Relaxed structures from a DFT study of HCl adsorbed on α-cristobalite SiO2(101) with 4.9 single silanols per nm²

They can include metastable forms and reference structures, such as a clean host or a free molecule. Learned potentials proposed many of the starting structures, and made any amorphous part.

A slab (ClH17O64Si32), relaxed in r2SCAN+rVV10 with the first 40 atoms held:
114
Lattice="12.8567 0 0 -2.0524 12.6918 0 0 0 25" pbc="T T F"
H 7.08 2.814 5
H 3.353 5.987 5
H -0.375 9.16 5
H 8.755 12.333 5
H 1.73 0.184 5.474
H 10.859 3.357 5.474
H 7.132 6.53 5.474
H 3.405 9.703 5.474
O 5.86 1.102 6.332
O 2.133 4.275 6.332
O 11.262 7.448 6.332
O 7.535 10.621 6.332
Si 6.589 2.542 6.355
Si 2.862 5.715 6.355
Si -0.866 8.888 6.355
Si 8.264 12.061 6.355
Si 2.254 0.294 6.843
O 9.267 0.518 6.773
Si 11.383 3.467 6.843
O 5.539 3.691 6.773
Si 7.656 6.64 6.843
O 1.812 6.864 6.773
Si 3.929 9.813 6.843
O 10.941 10.037 6.773
O 0 2.816 6.898
O 9.129 5.989 6.898
O 5.402 9.162 6.898
O 1.675 12.335 6.898
Si 5.232 0.017 7.345
O 2.383 1.84 7.29
Si 1.505 3.19 7.345
O 11.512 5.013 7.29
Si 10.634 6.363 7.345
O 7.785 8.186 7.29
Si 6.907 9.536 7.345
O 4.058 11.358 7.29
O 7.806 2.577 7.414
O 4.078 5.75 7.414
O 0.351 8.923 7.414
O 9.48 12.096 7.414
Si 1.643 8.062 7.847
Si 10.783 11.239 7.849
Si 9.107 1.721 7.854
O 10.409 2.675 7.863
Si 5.377 4.892 7.856
O 6.68 5.848 7.863
O 2.954 9.011 7.867
O -0.774 12.195 7.864
O 5.261 0.653 8.826
O 1.539 3.839 8.819
O 10.674 7.014 8.817
O 6.91 10.129 8.852
O 1.368 7.475 9.323
O 10.607 10.664 9.35
O 8.932 1.162 9.361
O 5.195 4.326 9.358
O 0.11 2.147 10.217
O 9.217 5.333 10.203
Si 4.616 0.387 10.277
Si 0.879 3.571 10.26
Si 10.013 6.741 10.253
Si 6.284 9.916 10.325
O 1.817 11.642 10.25
O 5.49 8.512 10.386
O 3.576 1.574 10.623
O -0.158 4.757 10.608
O 8.991 7.945 10.602
O 5.308 11.151 10.675
Si 1.922 7.633 10.833
Si 9.427 1.378 10.89
Si 5.67 4.521 10.897
O 3.383 6.962 10.905
Si -1.733 10.874 10.871
O 10.897 0.758 11.124
O 7.154 3.924 11.12
O -0.268 10.252 11.101
O 2.09 9.19 11.228
O 9.543 2.944 11.274
O 5.769 6.077 11.315
O -1.632 12.434 11.26
O 5.78 0.429 11.397
Si 12.447 1.122 11.366
O 2.042 3.588 11.383
Si 8.695 4.314 11.358
O 11.164 6.756 11.385
Si 4.853 7.41 11.398
O 7.478 9.926 11.429
Si 1.288 10.583 11.367
Si 8.822 9.085 11.728
Si 3.354 2.718 11.751
O 4.637 3.697 11.832
Si -0.379 5.883 11.752
O 0.901 6.867 11.829
O 10.076 10.086 11.824
Si 5.062 12.3 11.796
O 8.384 0.607 11.852
O -0.184 1.815 12.824
O 8.91 5.053 12.801
O 1.507 11.229 12.844
O 4.687 7.972 12.896
H 0.718 1.765 13.172
O 2.984 2.03 13.18
H 9.803 4.987 13.169
O -0.747 5.173 13.17
H 8.678 7.38 13.208
O 8.631 8.347 13.189
H 2.392 11.139 13.222
O 4.718 11.662 13.246
H -0.368 4.305 13.347
H 3.441 1.218 13.423
H 5.387 8.341 13.447
H 5.382 11.134 13.708
H 7.606 8.994 14.212
Cl 6.64 9.533 14.976

A slab (ClH17O64Si32), relaxed in r2SCAN+rVV10 with the first 40 atoms held:
114
Lattice="12.8567 0 0 -2.0524 12.6918 0 0 0 25" pbc="T T F"
H 7.08 2.814 5
H 3.353 5.987 5
H -0.375 9.16 5
H 8.755 12.333 5
H 1.73 0.184 5.474
H 10.859 3.357 5.474
H 7.132 6.53 5.474
H 3.405 9.703 5.474
O 5.86 1.102 6.332
O 2.133 4.275 6.332
O 11.262 7.448 6.332
O 7.535 10.621 6.332
Si 6.589 2.542 6.355
Si 2.862 5.715 6.355
Si -0.866 8.888 6.355
Si 8.264 12.061 6.355
Si 2.254 0.294 6.843
O 9.267 0.518 6.773
Si 11.383 3.467 6.843
O 5.539 3.691 6.773
Si 7.656 6.64 6.843
O 1.812 6.864 6.773
Si 3.929 9.813 6.843
O 10.941 10.037 6.773
O 0 2.816 6.898
O 9.129 5.989 6.898
O 5.402 9.162 6.898
O 1.675 12.335 6.898
Si 5.232 0.017 7.345
O 2.383 1.84 7.29
Si 1.505 3.19 7.345
O 11.512 5.013 7.29
Si 10.634 6.363 7.345
O 7.785 8.186 7.29
Si 6.907 9.536 7.345
O 4.058 11.358 7.29
O 7.806 2.577 7.414
O 4.078 5.75 7.414
O 0.351 8.923 7.414
O 9.48 12.096 7.414
Si 1.643 8.062 7.848
Si 10.783 11.239 7.85
Si 9.107 1.721 7.854
O 10.409 2.675 7.863
Si 5.377 4.892 7.856
O 6.68 5.848 7.863
O 2.954 9.011 7.867
O -0.774 12.195 7.864
O 5.265 0.654 8.825
O 1.539 3.84 8.818
O 10.674 7.015 8.817
O 6.908 10.128 8.852
O 1.371 7.479 9.326
O 8.931 1.164 9.361
O 5.193 4.327 9.359
O 10.606 10.668 9.351
O 0.114 2.143 10.214
O 9.217 5.332 10.2
O 1.824 11.635 10.243
Si 4.617 0.383 10.274
Si 0.88 3.569 10.259
Si 10.012 6.74 10.252
Si 6.283 9.914 10.326
O 5.492 8.509 10.389
O 3.573 1.567 10.618
O -0.159 4.753 10.608
O 8.99 7.942 10.602
O 5.307 11.148 10.68
Si 1.919 7.635 10.84
Si 9.426 1.38 10.891
Si 5.667 4.517 10.899
O 3.381 6.965 10.918
Si -1.735 10.875 10.874
O 10.896 0.762 11.125
O 7.153 3.925 11.12
O -0.268 10.257 11.101
O 2.085 9.19 11.242
O 9.541 2.945 11.279
O 5.763 6.072 11.322
O -1.636 12.434 11.269
O 5.78 0.427 11.396
Si 12.446 1.124 11.367
O 2.044 3.585 11.381
Si 8.694 4.316 11.358
O 11.164 6.753 11.384
Si 4.854 7.41 11.405
O 7.48 9.926 11.428
Si 1.288 10.587 11.367
Si 3.353 2.709 11.748
Si 8.822 9.083 11.728
O 4.638 3.686 11.832
Si -0.381 5.878 11.752
O 0.897 6.862 11.832
O 10.077 10.082 11.825
Si 5.062 12.3 11.797
O 8.384 0.608 11.852
O -0.185 1.826 12.821
O 8.908 5.061 12.798
O 1.505 11.249 12.838
O 4.7 7.975 12.903
H 0.718 1.78 13.168
O 2.979 2.011 13.172
H 9.802 5.001 13.164
O -0.75 5.163 13.167
H 8.659 7.378 13.207
O 8.63 8.345 13.19
H 2.39 11.165 13.217
O 4.719 11.668 13.249
H -0.392 4.283 13.328
H 3.406 1.176 13.387
H 5.399 8.361 13.443
H 5.382 11.138 13.711
H 7.611 9.005 14.203
Cl 6.652 9.562 14.966

A slab (ClH17O64Si32), relaxed in r2SCAN+rVV10 with the first 40 atoms held:
114
Lattice="12.8567 0 0 -2.0524 12.6918 0 0 0 25" pbc="T T F"
H 7.08 2.814 5
H 3.353 5.987 5
H -0.375 9.16 5
H 8.755 12.333 5
H 1.73 0.184 5.474
H 10.859 3.357 5.474
H 7.132 6.53 5.474
H 3.405 9.703 5.474
O 5.86 1.102 6.332
O 2.133 4.275 6.332
O 11.262 7.448 6.332
O 7.535 10.621 6.332
Si 6.589 2.542 6.355
Si 2.862 5.715 6.355
Si -0.866 8.888 6.355
Si 8.264 12.061 6.355
Si 2.254 0.294 6.843
O 9.267 0.518 6.773
Si 11.383 3.467 6.843
O 5.539 3.691 6.773
Si 7.656 6.64 6.843
O 1.812 6.864 6.773
Si 3.929 9.813 6.843
O 10.941 10.037 6.773
O 0 2.816 6.898
O 9.129 5.989 6.898
O 5.402 9.162 6.898
O 1.675 12.335 6.898
Si 5.232 0.017 7.345
O 2.383 1.84 7.29
Si 1.505 3.19 7.345
O 11.512 5.013 7.29
Si 10.634 6.363 7.345
O 7.785 8.186 7.29
Si 6.907 9.536 7.345
O 4.058 11.358 7.29
O 7.806 2.577 7.414
O 4.078 5.75 7.414
O 0.351 8.923 7.414
O 9.48 12.096 7.414
Si 9.108 1.721 7.848
O 10.408 2.678 7.862
Si 5.378 4.891 7.852
O 6.678 5.85 7.863
Si 1.65 8.065 7.853
O 2.953 9.019 7.864
Si 10.777 11.237 7.851
O -0.775 12.19 7.864
O 5.257 0.637 8.834
O 1.53 3.836 8.822
O 10.659 7.018 8.817
O 6.904 10.172 8.829
O 8.94 1.145 9.346
O 5.197 4.303 9.346
O 10.552 10.664 9.344
O 1.46 7.488 9.351
O 0.105 2.162 10.246
O 9.169 5.379 10.216
Si 4.588 0.415 10.283
Si 0.869 3.59 10.268
Si 9.975 6.781 10.253
O 5.447 8.566 10.308
Si 6.248 9.977 10.287
O 1.712 11.713 10.279
O 3.592 1.65 10.592
O -0.161 4.789 10.602
O 8.967 7.997 10.586
O 5.262 11.205 10.628
Si 9.429 1.396 10.87
Si 5.673 4.529 10.878
Si 1.919 7.699 10.89
Si 11.061 10.857 10.87
O -0.332 10.214 11.049
O 10.889 0.77 11.141
O 7.145 3.925 11.14
O 3.391 7.082 11.144
O 9.553 2.969 11.209
O 5.787 6.106 11.213
O 2.046 9.264 11.265
O -1.656 12.42 11.252
O 5.74 0.431 11.418
Si 12.443 1.118 11.38
O 2.03 3.623 11.395
Si 8.691 4.324 11.357
O 11.131 6.778 11.384
Si 4.934 7.462 11.376
O 7.426 9.988 11.397
Si 1.195 10.633 11.376
Si 3.354 2.76 11.747
Si -0.404 5.917 11.743
Si 8.737 9.107 11.743
O 8.362 0.658 11.829
O 4.621 3.764 11.839
O 0.865 6.914 11.832
O 10.017 10.089 11.843
Si 5.051 12.334 11.78
O -0.178 1.787 12.847
O 8.927 5 12.822
O 1.375 11.314 12.837
O 5.128 8.052 12.892
H 0.73 1.748 13.18
O 3.006 2.029 13.159
H 9.835 4.96 13.155
O -0.77 5.203 13.16
H 6.038 8.175 13.197
O 8.362 8.377 13.151
O 4.83 11.671 13.239
H 3.44 1.19 13.349
H 8.747 7.511 13.326
H -0.347 4.363 13.364
H 1.849 10.787 13.497
H 5.597 11.528 13.796
H 3.834 8.707 13.915
Cl 2.852 9.049 14.715

A slab (ClH17O64Si32), relaxed in r2SCAN+rVV10 with the first 40 atoms held:
114
Lattice="12.8567 0 0 -2.0524 12.6918 0 0 0 25" pbc="T T F"
H 7.08 2.814 5
H 3.353 5.987 5
H -0.375 9.16 5
H 8.755 12.333 5
H 1.73 0.184 5.474
H 10.859 3.357 5.474
H 7.132 6.53 5.474
H 3.405 9.703 5.474
O 5.86 1.102 6.332
O 2.133 4.275 6.332
O 11.262 7.448 6.332
O 7.535 10.621 6.332
Si 6.589 2.542 6.355
Si 2.862 5.715 6.355
Si -0.866 8.888 6.355
Si 8.264 12.061 6.355
Si 2.254 0.294 6.843
O 9.267 0.518 6.773
Si 11.383 3.467 6.843
O 5.539 3.691 6.773
Si 7.656 6.64 6.843
O 1.812 6.864 6.773
Si 3.929 9.813 6.843
O 10.941 10.037 6.773
O 0 2.816 6.898
O 9.129 5.989 6.898
O 5.402 9.162 6.898
O 1.675 12.335 6.898
Si 5.232 0.017 7.345
O 2.383 1.84 7.29
Si 1.505 3.19 7.345
O 11.512 5.013 7.29
Si 10.634 6.363 7.345
O 7.785 8.186 7.29
Si 6.907 9.536 7.345
O 4.058 11.358 7.29
O 7.806 2.577 7.414
O 4.078 5.75 7.414
O 0.351 8.923 7.414
O 9.48 12.096 7.414
Si 5.379 4.894 7.848
Si 9.106 1.718 7.854
O 10.407 2.675 7.864
O 6.68 5.849 7.864
Si 1.651 8.064 7.852
O 2.952 9.021 7.863
Si 10.779 11.237 7.853
O -0.775 12.194 7.863
O 5.226 0.656 8.828
O 1.523 3.835 8.822
O 10.65 7.005 8.824
O 6.931 10.187 8.818
O 1.465 7.472 9.343
O 8.916 1.145 9.353
O 5.204 4.321 9.351
O 10.587 10.661 9.35
O 5.439 8.557 10.227
Si 4.57 0.446 10.286
O 0.066 2.186 10.255
Si 0.848 3.603 10.264
O 9.185 5.362 10.254
Si 9.976 6.778 10.266
Si 6.244 9.963 10.254
O 1.716 11.732 10.299
O 3.583 1.68 10.627
O -0.167 4.816 10.591
O 8.962 7.99 10.593
O 5.241 11.183 10.577
Si 9.39 1.36 10.889
Si 5.678 4.573 10.876
Si 1.932 7.708 10.877
Si 11.06 10.875 10.886
O 10.863 0.756 11.136
O 3.404 7.1 11.143
O -0.332 10.253 11.136
O 9.505 2.93 11.25
O 7.133 3.948 11.186
O 5.796 6.14 11.226
O 2.054 9.278 11.211
O -1.672 12.443 11.248
O 5.751 0.469 11.392
Si 12.41 1.129 11.382
O 2.011 3.639 11.389
Si 8.692 4.314 11.394
O 11.137 6.798 11.393
Si 4.945 7.508 11.365
O 7.399 9.968 11.387
Si 1.21 10.644 11.399
Si -0.395 5.937 11.742
Si 8.724 9.111 11.741
Si 5.01 12.284 11.749
O 8.338 0.583 11.841
Si 3.343 2.808 11.766
O 4.631 3.799 11.847
O 0.876 6.932 11.829
O 9.995 10.106 11.833
O -0.22 1.798 12.85
O 5.182 8.183 12.829
O 8.931 4.979 12.86
O 1.403 11.238 12.893
O 4.666 11.529 13.148
H 0.657 1.684 13.238
O 3.013 2.166 13.216
H 9.836 4.934 13.199
O -0.747 5.215 13.159
H 6.09 8.146 13.164
O 8.361 8.392 13.157
H 2.309 11.326 13.215
H 6.01 2.928 13.347
H 5.005 10.635 13.269
H -0.315 4.378 13.359
H 8.796 7.559 13.366
H 3.736 1.789 13.731
Cl 6.168 2.132 14.348
